Relaxed structures: R-3m RbLuO2(10-14) on R-3m KLuS2(10-14)

5 cells of RbLuO2(10-14) on 4 of KLuS2(10-14), with [20-2-1] along [1-210]; the film is strained by +4.4% and +1.6% in the plane and −1.6% along its normal. The learned potential PET-MAD placed the film on the substrate, for up to three pairs of terminations. DFT then relaxed up to 6 Å on each side of the interface, with the rest of the substrate held and the rest of the film rigid, and the same atoms of each slab alone.

The interface (28 K, 68 Lu, 80 O, 40 Rb and 56 S atoms), relaxed in r2SCAN+rVV10:
272
Lattice="7.8564 0 0 0 17.1076 0 0 0 51.2" pbc="T T F"
S 1.967 0.157 6.582
S 5.896 0.157 6.582
K 0.007 6.213 6.583
K 3.935 6.213 6.583
S 1.967 8.711 6.582
S 5.896 8.711 6.582
K 0.007 14.767 6.583
K 3.935 14.767 6.583
Lu 0.001 1.848 7.004
Lu 3.929 1.848 7.004
S 1.968 3.73 6.96
S 5.896 3.73 6.96
Lu 0.001 10.402 7.004
Lu 3.929 10.402 7.004
S 1.968 12.284 6.96
S 5.896 12.284 6.96
S 0.002 1.951 9.579
S 3.93 1.951 9.579
Lu 1.965 3.833 9.645
Lu 5.893 3.833 9.645
K 1.967 8.043 9.639
K 5.895 8.043 9.639
S 0.002 10.505 9.579
S 3.93 10.505 9.579
Lu 1.965 12.386 9.645
Lu 5.893 12.386 9.645
K 1.967 16.596 9.639
K 5.895 16.596 9.639
S 0.001 5.646 9.828
S 3.929 5.646 9.828
S 0.001 14.2 9.828
S 3.929 14.2 9.828
S 1.964 3.783 12.356
S 5.892 3.783 12.356
S 1.964 12.337 12.356
S 5.892 12.337 12.356
K 0 1.338 12.548
K 3.928 1.338 12.548
Lu 0 5.615 12.548
Lu 3.928 5.615 12.548
K 0 9.892 12.548
K 3.928 9.892 12.548
Lu 0 14.169 12.548
Lu 3.928 14.169 12.548
S 1.964 7.447 12.74
S 5.892 7.447 12.74
S 1.964 16 12.74
S 5.892 16 12.74
S 0 5.587 15.24
S 3.928 5.587 15.24
S 0 14.141 15.24
S 3.928 14.141 15.24
K 1.964 3.142 15.432
K 5.892 3.142 15.432
Lu 1.964 7.419 15.432
Lu 5.892 7.419 15.432
K 1.964 11.696 15.432
K 5.892 11.696 15.432
Lu 1.964 15.973 15.432
Lu 5.892 15.973 15.432
S 0 0.697 15.624
S 3.928 0.697 15.624
S 0 9.25 15.624
S 3.928 9.25 15.624
S 1.964 7.391 18.124
S 5.892 7.391 18.124
S 1.964 15.945 18.124
S 5.892 15.945 18.124
Lu 0 0.669 18.316
Lu 3.928 0.669 18.316
K 0 4.946 18.316
K 3.928 4.946 18.316
Lu 0 9.223 18.316
Lu 3.928 9.223 18.316
K 0 13.5 18.316
K 3.928 13.5 18.316
S 1.964 2.501 18.508
S 5.892 2.501 18.508
S 1.964 11.054 18.508
S 5.892 11.054 18.508
S 0.009 0.673 21.031
S 3.934 9.181 21.006
S 7.843 9.197 20.987
S 3.918 0.656 21.065
K 1.993 6.775 21.149
K 5.861 6.753 21.114
Lu 2.006 2.504 21.214
Lu 5.849 2.496 21.226
Lu 1.994 10.99 21.195
Lu 5.851 11.021 21.174
K 5.848 15.299 21.2
S 0.014 4.318 21.271
S 0.015 12.846 21.277
K 2.012 15.29 21.251
S 3.911 4.307 21.415
S 3.903 12.795 21.443
Lu 0.011 4.47 23.798
Lu 7.852 12.88 23.806
S 5.937 2.582 23.932
S 1.877 10.928 23.937
S 5.951 11.02 23.881
K 0.102 0.073 24.047
K 7.845 8.6 24.03
S 1.926 2.656 24.062
S 5.934 6.171 24.075
K 3.961 8.602 24.13
S 1.883 6.303 24.178
S 5.915 14.617 24.188
K 3.928 0.119 24.304
Lu 3.877 4.548 24.346
Lu 3.884 12.69 24.346
S 1.933 14.537 24.353
O 3.604 4.818 26.421
O 3.593 12.156 26.391
O 3.509 8.523 26.801
Rb 6.194 16.986 26.844
Rb 6.252 3.28 26.944
Lu 2.145 6.792 26.949
Rb 6.276 10.233 26.866
O 3.564 1.565 26.978
Rb 6.279 6.801 26.982
Lu 2.153 10.237 26.979
Lu 2.157 3.196 27.06
Rb 6.251 13.666 27.056
Lu 2.165 13.795 27.094
O 3.585 15.397 27.128
O 0.734 5.019 27.245
O 0.724 8.52 27.171
O 0.692 1.581 27.32
O 0.734 11.961 27.254
Lu 2.225 17.025 27.313
O 0.696 15.397 27.377
O 2.093 6.772 29.142
O 2.105 10.228 29.141
O 2.078 3.356 29.222
O 2.068 13.612 29.27
Rb 4.566 5.035 29.356
Lu 0.619 5.061 29.439
Lu 0.61 8.495 29.445
Rb 4.54 8.49 29.386
Rb 4.568 11.923 29.376
O 2.045 17.062 29.388
Rb 4.592 1.626 29.468
Lu 0.559 1.65 29.504
Lu 0.615 11.929 29.454
Lu 0.571 15.333 29.526
Rb 4.594 15.334 29.533
O 6.99 3.375 29.704
O 7.03 6.797 29.687
O 7.016 10.19 29.675
O 6.993 13.611 29.725
O 6.969 17.047 29.717
O 0.51 1.665 31.692
O 0.51 5.087 31.692
O 0.51 8.508 31.692
O 0.51 11.93 31.692
O 0.51 15.351 31.692
Rb 2.942 3.338 31.924
Lu 6.875 3.352 31.917
Rb 2.942 6.76 31.924
Lu 6.875 6.773 31.917
Rb 2.942 10.181 31.924
Lu 6.875 10.195 31.917
Rb 2.942 13.603 31.924
Lu 6.875 13.617 31.917
Rb 2.942 17.025 31.924
Lu 6.875 17.038 31.917
O 5.375 1.599 32.15
O 5.375 5.02 32.15
O 5.375 8.442 32.15
O 5.375 11.863 32.15
O 5.375 15.285 32.15
O 6.795 3.376 34.149
O 6.795 6.798 34.149
O 6.795 10.219 34.149
O 6.795 13.641 34.149
O 6.795 17.062 34.149
Rb 1.37 1.628 34.381
Lu 5.303 1.641 34.373
Rb 1.37 5.049 34.381
Lu 5.303 5.063 34.373
Rb 1.37 8.471 34.381
Lu 5.303 8.484 34.373
Rb 1.37 11.892 34.381
Lu 5.303 11.906 34.373
Rb 1.37 15.314 34.381
Lu 5.303 15.327 34.373
O 3.804 3.309 34.606
O 3.804 6.731 34.606
O 3.804 10.152 34.606
O 3.804 13.574 34.606
O 3.804 16.996 34.606
O 5.223 1.665 36.605
O 5.223 5.087 36.605
O 5.223 8.508 36.605
O 5.223 11.93 36.605
O 5.223 15.351 36.605
Rb 7.655 3.338 36.837
Lu 3.731 3.352 36.83
Lu 3.731 6.773 36.83
Rb 7.655 6.76 36.837
Lu 3.731 10.195 36.83
Rb 7.655 10.181 36.837
Lu 3.731 13.617 36.83
Rb 7.655 13.603 36.837
Lu 3.731 17.038 36.83
Rb 7.655 17.025 36.837
O 2.232 1.599 37.062
O 2.232 5.02 37.062
O 2.232 8.442 37.062
O 2.232 11.863 37.062
O 2.232 15.285 37.062
O 3.651 3.376 39.062
O 3.651 6.798 39.062
O 3.651 10.219 39.062
O 3.651 13.641 39.062
O 3.651 17.062 39.062
Lu 2.159 1.641 39.286
Rb 6.083 1.628 39.294
Rb 6.083 5.049 39.294
Lu 2.159 5.063 39.286
Lu 2.159 8.484 39.286
Rb 6.083 8.471 39.294
Lu 2.159 11.906 39.286
Rb 6.083 11.892 39.294
Lu 2.159 15.327 39.286
Rb 6.083 15.314 39.294
O 0.66 3.309 39.519
O 0.66 6.731 39.519
O 0.66 10.152 39.519
O 0.66 13.574 39.519
O 0.66 16.996 39.519
O 2.057 1.619 41.553
O 2.057 5.041 41.553
O 2.057 8.462 41.553
O 2.057 11.884 41.553
O 2.057 15.305 41.553
Lu 0.592 3.33 41.779
Rb 4.371 3.336 41.783
Lu 0.592 6.752 41.779
Rb 4.371 6.757 41.783
Lu 0.592 10.173 41.779
Rb 4.371 10.179 41.783
Lu 0.592 13.595 41.779
Rb 4.371 13.6 41.783
Lu 0.592 17.016 41.779
Rb 4.371 17.022 41.783
O 6.935 1.618 41.935
O 6.935 5.04 41.935
O 6.935 8.461 41.935
O 6.935 11.883 41.935
O 6.935 15.304 41.935
Lu 6.699 1.615 44.048
O 0.415 3.329 43.986
Lu 6.699 5.037 44.048
O 0.415 6.75 43.986
Lu 6.699 8.459 44.048
O 0.415 10.172 43.986
Lu 6.699 11.88 44.048
O 0.415 13.594 43.986
Lu 6.699 15.302 44.048
O 0.415 17.015 43.986
O 5.36 3.331 44.3
O 5.36 6.752 44.3
O 5.36 10.174 44.3
O 5.36 13.595 44.3
O 5.36 17.017 44.3
Rb 2.765 1.627 44.575
Rb 2.765 5.049 44.575
Rb 2.765 8.47 44.575
Rb 2.765 11.892 44.575
Rb 2.765 15.313 44.575

The strained slab of R-3m RbLuO2(10-14) alone (40 Lu, 80 O and 40 Rb atoms), relaxed in r2SCAN+rVV10:
160
Lattice="7.8564 0 0 0 17.1076 0 0 0 32" pbc="T T F"
Rb 6.27 3.365 7.12
Rb 6.276 6.786 7.119
Rb 6.264 10.208 7.12
Rb 6.277 13.63 7.119
Rb 6.273 17.051 7.12
O 3.589 1.653 7.354
O 3.589 5.074 7.354
O 3.589 8.497 7.354
O 3.589 11.917 7.354
O 3.59 15.339 7.354
Lu 2.266 3.364 7.608
Lu 2.267 6.785 7.608
Lu 2.265 10.207 7.607
Lu 2.267 13.628 7.608
Lu 2.267 17.05 7.608
O 0.731 1.653 7.663
O 0.731 5.075 7.663
O 0.73 8.496 7.663
O 0.73 11.919 7.663
O 0.731 15.34 7.663
O 2.043 3.364 9.691
O 2.043 6.786 9.691
O 2.043 10.207 9.691
O 2.043 13.629 9.691
O 2.043 17.05 9.691
Rb 4.614 5.074 9.85
Rb 4.614 15.338 9.85
Lu 0.55 1.653 9.867
Rb 4.613 1.653 9.851
Lu 0.55 5.075 9.867
Lu 0.549 8.496 9.867
Rb 4.613 8.495 9.851
Lu 0.549 11.918 9.867
Rb 4.613 11.918 9.85
Lu 0.55 15.339 9.867
O 6.964 3.364 10.078
O 6.964 6.785 10.078
O 6.963 10.207 10.078
O 6.964 13.628 10.078
O 6.964 17.05 10.078
O 0.481 1.668 12.089
O 0.481 5.09 12.089
O 0.481 8.511 12.089
O 0.481 11.933 12.089
O 0.481 15.354 12.089
Rb 2.913 3.341 12.321
Lu 6.846 3.355 12.313
Rb 2.913 6.763 12.321
Lu 6.846 6.776 12.313
Rb 2.913 10.184 12.321
Lu 6.846 10.198 12.313
Rb 2.913 13.606 12.321
Lu 6.846 13.619 12.313
Rb 2.913 17.027 12.321
Lu 6.846 17.041 12.313
O 5.346 1.601 12.546
O 5.346 5.023 12.546
O 5.346 8.444 12.546
O 5.346 11.866 12.546
O 5.346 15.287 12.546
O 6.766 3.379 14.545
O 6.766 6.8 14.545
O 6.766 10.222 14.545
O 6.766 13.643 14.545
O 6.766 17.065 14.545
Rb 1.341 1.63 14.777
Lu 5.274 1.644 14.77
Rb 1.341 5.052 14.777
Lu 5.274 5.065 14.77
Rb 1.341 8.473 14.777
Lu 5.274 8.487 14.77
Rb 1.341 11.895 14.777
Lu 5.274 11.908 14.77
Rb 1.341 15.316 14.777
Lu 5.274 15.33 14.77
O 3.775 3.312 15.002
O 3.775 6.734 15.002
O 3.775 10.155 15.002
O 3.775 13.577 15.002
O 3.775 16.998 15.002
O 5.194 1.668 17.002
O 5.194 5.09 17.002
O 5.194 8.511 17.002
O 5.194 11.933 17.002
O 5.194 15.354 17.002
Rb 7.626 3.341 17.234
Lu 3.702 3.355 17.226
Lu 3.702 6.776 17.226
Rb 7.626 6.763 17.234
Lu 3.702 10.198 17.226
Rb 7.626 10.184 17.234
Lu 3.702 13.619 17.226
Rb 7.626 13.606 17.234
Lu 3.702 17.041 17.226
Rb 7.626 17.027 17.234
O 2.203 1.601 17.459
O 2.203 5.023 17.459
O 2.203 8.444 17.459
O 2.203 11.866 17.459
O 2.203 15.287 17.459
O 3.622 3.379 19.458
O 3.622 6.8 19.458
O 3.622 10.222 19.458
O 3.622 13.643 19.458
O 3.622 17.065 19.458
Lu 2.13 1.644 19.683
Rb 6.054 1.63 19.69
Lu 2.13 5.065 19.683
Rb 6.054 5.052 19.69
Lu 2.13 8.487 19.683
Rb 6.054 8.473 19.69
Lu 2.13 11.908 19.683
Rb 6.054 11.895 19.69
Lu 2.13 15.33 19.683
Rb 6.054 15.316 19.69
O 0.631 3.312 19.916
O 0.631 6.734 19.916
O 0.631 10.155 19.916
O 0.631 13.577 19.916
O 0.631 16.998 19.916
O 2.028 1.622 21.95
O 2.028 5.043 21.95
O 2.028 8.465 21.95
O 2.028 11.886 21.95
O 2.028 15.308 21.95
Lu 0.563 3.333 22.176
Rb 4.342 3.338 22.179
Lu 0.563 6.755 22.176
Rb 4.342 6.76 22.179
Lu 0.563 10.176 22.176
Rb 4.342 10.181 22.179
Lu 0.563 13.598 22.176
Rb 4.342 13.603 22.179
Lu 0.563 17.019 22.176
Rb 4.342 17.024 22.179
O 6.906 1.621 22.331
O 6.906 5.042 22.331
O 6.906 8.464 22.331
O 6.906 11.886 22.331
O 6.906 15.307 22.331
Lu 6.671 1.618 24.444
O 0.386 3.332 24.383
Lu 6.671 5.04 24.444
O 0.386 6.753 24.383
Lu 6.671 8.461 24.444
O 0.386 10.175 24.383
Lu 6.671 11.883 24.444
O 0.386 13.596 24.383
Lu 6.671 15.304 24.444
O 0.386 17.018 24.383
O 5.331 3.333 24.696
O 5.331 6.755 24.696
O 5.331 10.177 24.696
O 5.331 13.598 24.696
O 5.331 17.02 24.696
Rb 2.736 1.63 24.971
Rb 2.736 5.051 24.971
Rb 2.736 8.473 24.971
Rb 2.736 11.895 24.971
Rb 2.736 15.316 24.971
